Relaxed structures: SrCaZn

In SrCaZn, every Zn atom was replaced by Li, Al, Ga or Cd. Each began in the structure of SrCaZn, and the atoms and the lattice relaxed within its symmetry.

SrCaZn (P4/nmm), relaxed in r2SCAN+D3(BJ) (our DFT code):
{"group": "P4/nmm", "origin": 2, "cell": {"a": 4.913, "c": 8.431}, "sites": [["Ca", "2a", 0.25, 0.75, 0], ["Sr", "2c", 0.25, 0.25, 0.6322], ["Zn", "2c", 0.25, 0.25, 0.2358]]}

SrCaZn (P4/nmm), relaxed in mBEEF (VASP):
{"group": "P4/nmm", "origin": 2, "cell": {"a": 4.996, "c": 8.773}, "sites": [["Ca", "2a", 0.25, 0.75, 0], ["Sr", "2c", 0.25, 0.25, 0.6342], ["Zn", "2c", 0.25, 0.25, 0.2419]]}

SrCaZn (P4/nmm), relaxed in HSEsol (our DFT code):
{"group": "P4/nmm", "origin": 2, "cell": {"a": 4.949, "c": 8.533}, "sites": [["Ca", "2a", 0.25, 0.75, 0], ["Sr", "2c", 0.25, 0.25, 0.6343], ["Zn", "2c", 0.25, 0.25, 0.2354]]}

SrCaLi (P4/nmm), relaxed in PBEsol (our DFT code):
{"group": "P4/nmm", "origin": 2, "cell": {"a": 5.055, "c": 9.219}, "sites": [["Ca", "2a", 0.25, 0.75, 0], ["Li", "2c", 0.25, 0.25, 0.2506], ["Sr", "2c", 0.25, 0.25, 0.6459]]}

SrCaLi (P4/nmm), relaxed in AM05 (VASP):
{"group": "P4/nmm", "origin": 2, "cell": {"a": 5.087, "c": 9.294}, "sites": [["Ca", "2a", 0.25, 0.75, 0], ["Li", "2c", 0.25, 0.25, 0.2508], ["Sr", "2c", 0.25, 0.25, 0.646]]}

SrCaLi (P4/nmm), relaxed in r2SCAN+D3(BJ) (our DFT code):
{"group": "P4/nmm", "origin": 2, "cell": {"a": 5.11, "c": 9.315}, "sites": [["Ca", "2a", 0.25, 0.75, 0], ["Li", "2c", 0.25, 0.25, 0.2502], ["Sr", "2c", 0.25, 0.25, 0.6443]]}

SrCaLi (P4/nmm), relaxed in HSEsol (our DFT code):
{"group": "P4/nmm", "origin": 2, "cell": {"a": 5.143, "c": 9.292}, "sites": [["Ca", "2a", 0.25, 0.75, 0], ["Li", "2c", 0.25, 0.25, 0.2495], ["Sr", "2c", 0.25, 0.25, 0.6455]]}

SrCaLi (P4/nmm), relaxed in HSE06 (our DFT code):
{"group": "P4/nmm", "origin": 2, "cell": {"a": 5.191, "c": 9.371}, "sites": [["Ca", "2a", 0.25, 0.75, 0], ["Li", "2c", 0.25, 0.25, 0.2487], ["Sr", "2c", 0.25, 0.25, 0.6453]]}

SrCaAl (P4/nmm), relaxed in PBEsol (our DFT code):
{"group": "P4/nmm", "origin": 2, "cell": {"a": 4.896, "c": 8.629}, "sites": [["Al", "2c", 0.25, 0.25, 0.2412], ["Ca", "2a", 0.25, 0.75, 0], ["Sr", "2c", 0.25, 0.25, 0.6375]]}

SrCaAl (P4/nmm), relaxed in AM05 (VASP):
{"group": "P4/nmm", "origin": 2, "cell": {"a": 4.909, "c": 8.674}, "sites": [["Al", "2c", 0.25, 0.25, 0.2413], ["Ca", "2a", 0.25, 0.75, 0], ["Sr", "2c", 0.25, 0.25, 0.6378]]}

SrCaAl (P4/nmm), relaxed in r2SCAN+D3(BJ) (our DFT code):
{"group": "P4/nmm", "origin": 2, "cell": {"a": 4.929, "c": 8.705}, "sites": [["Al", "2c", 0.25, 0.25, 0.2407], ["Ca", "2a", 0.25, 0.75, 0], ["Sr", "2c", 0.25, 0.25, 0.6369]]}

SrCaAl (P4/nmm), relaxed in HSEsol (our DFT code):
{"group": "P4/nmm", "origin": 2, "cell": {"a": 4.931, "c": 8.703}, "sites": [["Al", "2c", 0.25, 0.25, 0.241], ["Ca", "2a", 0.25, 0.75, 0], ["Sr", "2c", 0.25, 0.25, 0.6362]]}

SrCaAl (P4/nmm), relaxed in HSE06 (our DFT code):
{"group": "P4/nmm", "origin": 2, "cell": {"a": 4.98, "c": 8.781}, "sites": [["Al", "2c", 0.25, 0.25, 0.2407], ["Ca", "2a", 0.25, 0.75, 0], ["Sr", "2c", 0.25, 0.25, 0.6361]]}

SrCaGa (P4/nmm), relaxed in PBEsol (our DFT code):
{"group": "P4/nmm", "origin": 2, "cell": {"a": 4.853, "c": 8.303}, "sites": [["Ca", "2a", 0.25, 0.75, 0], ["Ga", "2c", 0.25, 0.25, 0.2369], ["Sr", "2c", 0.25, 0.25, 0.6333]]}

SrCaGa (P4/nmm), relaxed in AM05 (VASP):
{"group": "P4/nmm", "origin": 2, "cell": {"a": 4.872, "c": 8.359}, "sites": [["Ca", "2a", 0.25, 0.75, 0], ["Ga", "2c", 0.25, 0.25, 0.2368], ["Sr", "2c", 0.25, 0.25, 0.6337]]}

SrCaGa (P4/nmm), relaxed in r2SCAN+D3(BJ) (our DFT code):
{"group": "P4/nmm", "origin": 2, "cell": {"a": 4.877, "c": 8.34}, "sites": [["Ca", "2a", 0.25, 0.75, 0], ["Ga", "2c", 0.25, 0.25, 0.236], ["Sr", "2c", 0.25, 0.25, 0.6326]]}

SrCaGa (P4/nmm), relaxed in HSEsol (our DFT code):
{"group": "P4/nmm", "origin": 2, "cell": {"a": 4.882, "c": 8.409}, "sites": [["Ca", "2a", 0.25, 0.75, 0], ["Ga", "2c", 0.25, 0.25, 0.2374], ["Sr", "2c", 0.25, 0.25, 0.6325]]}

SrCaGa (P4/nmm), relaxed in HSE06 (our DFT code):
{"group": "P4/nmm", "origin": 2, "cell": {"a": 4.942, "c": 8.514}, "sites": [["Ca", "2a", 0.25, 0.75, 0], ["Ga", "2c", 0.25, 0.25, 0.2375], ["Sr", "2c", 0.25, 0.25, 0.6328]]}

SrCaCd (P4/nmm), relaxed in PBEsol (our DFT code):
{"group": "P4/nmm", "origin": 2, "cell": {"a": 4.956, "c": 8.766}, "sites": [["Ca", "2a", 0.25, 0.75, 0], ["Cd", "2c", 0.25, 0.25, 0.2436], ["Sr", "2c", 0.25, 0.25, 0.6383]]}

SrCaCd (P4/nmm), relaxed in AM05 (VASP):
{"group": "P4/nmm", "origin": 2, "cell": {"a": 4.98, "c": 8.832}, "sites": [["Ca", "2a", 0.25, 0.75, 0], ["Cd", "2c", 0.25, 0.25, 0.2441], ["Sr", "2c", 0.25, 0.25, 0.6389]]}

SrCaCd (P4/nmm), relaxed in r2SCAN+D3(BJ) (our DFT code):
{"group": "P4/nmm", "origin": 2, "cell": {"a": 4.995, "c": 8.822}, "sites": [["Ca", "2a", 0.25, 0.75, 0], ["Cd", "2c", 0.25, 0.25, 0.2427], ["Sr", "2c", 0.25, 0.25, 0.637]]}

SrCaCd (P4/nmm), relaxed in mBEEF (VASP):
{"group": "P4/nmm", "origin": 2, "cell": {"a": 5.08, "c": 8.971}, "sites": [["Ca", "2a", 0.25, 0.75, 0], ["Cd", "2c", 0.25, 0.25, 0.2439], ["Sr", "2c", 0.25, 0.25, 0.6371]]}

SrCaCd (P4/nmm), relaxed in HSEsol (our DFT code):
{"group": "P4/nmm", "origin": 2, "cell": {"a": 5.023, "c": 8.858}, "sites": [["Ca", "2a", 0.25, 0.75, 0], ["Cd", "2c", 0.25, 0.25, 0.2413], ["Sr", "2c", 0.25, 0.25, 0.6381]]}

SrCaCd (P4/nmm), relaxed in HSE06 (our DFT code):
{"group": "P4/nmm", "origin": 2, "cell": {"a": 5.09, "c": 9.003}, "sites": [["Ca", "2a", 0.25, 0.75, 0], ["Cd", "2c", 0.25, 0.25, 0.2418], ["Sr", "2c", 0.25, 0.25, 0.6389]]}

SrCaAl (P4/nmm), held on the lattice of SrCaZn, relaxed in r2SCAN (our DFT code):
{"group": "P4/nmm", "origin": 2, "cell": {"a": 4.959, "c": 8.488}, "sites": [["Al", "2c", 0.25, 0.25, 0.2396], ["Ca", "2a", 0.25, 0.75, 0], ["Sr", "2c", 0.25, 0.25, 0.6372]]}

SrCaAl (P4/nmm), held on the lattice of SrCaZn, relaxed in PBEsol (our DFT code):
{"group": "P4/nmm", "origin": 2, "cell": {"a": 4.87, "c": 8.405}, "sites": [["Al", "2c", 0.25, 0.25, 0.2414], ["Ca", "2a", 0.25, 0.75, 0], ["Sr", "2c", 0.25, 0.25, 0.6375]]}

SrCaAl (P4/nmm), held on the lattice of SrCaZn, relaxed in AM05 (VASP):
{"group": "P4/nmm", "origin": 2, "cell": {"a": 4.895, "c": 8.483}, "sites": [["Al", "2c", 0.25, 0.25, 0.2413], ["Ca", "2a", 0.25, 0.75, 0], ["Sr", "2c", 0.25, 0.25, 0.6377]]}

SrCaAl (P4/nmm), held on the lattice of SrCaZn, relaxed in r2SCAN+D3(BJ) (our DFT code):
{"group": "P4/nmm", "origin": 2, "cell": {"a": 4.913, "c": 8.432}, "sites": [["Al", "2c", 0.25, 0.25, 0.2404], ["Ca", "2a", 0.25, 0.75, 0], ["Sr", "2c", 0.25, 0.25, 0.637]]}

SrCaAl (P4/nmm), held on the lattice of SrCaZn, relaxed in HSEsol (our DFT code):
{"group": "P4/nmm", "origin": 2, "cell": {"a": 4.949, "c": 8.533}, "sites": [["Al", "2c", 0.25, 0.25, 0.2404], ["Ca", "2a", 0.25, 0.75, 0], ["Sr", "2c", 0.25, 0.25, 0.6363]]}

SrCaAl (P4/nmm), held on the lattice of SrCaZn, relaxed in HSE06 (our DFT code):
{"group": "P4/nmm", "origin": 2, "cell": {"a": 5.013, "c": 8.669}, "sites": [["Al", "2c", 0.25, 0.25, 0.2398], ["Ca", "2a", 0.25, 0.75, 0], ["Sr", "2c", 0.25, 0.25, 0.6363]]}
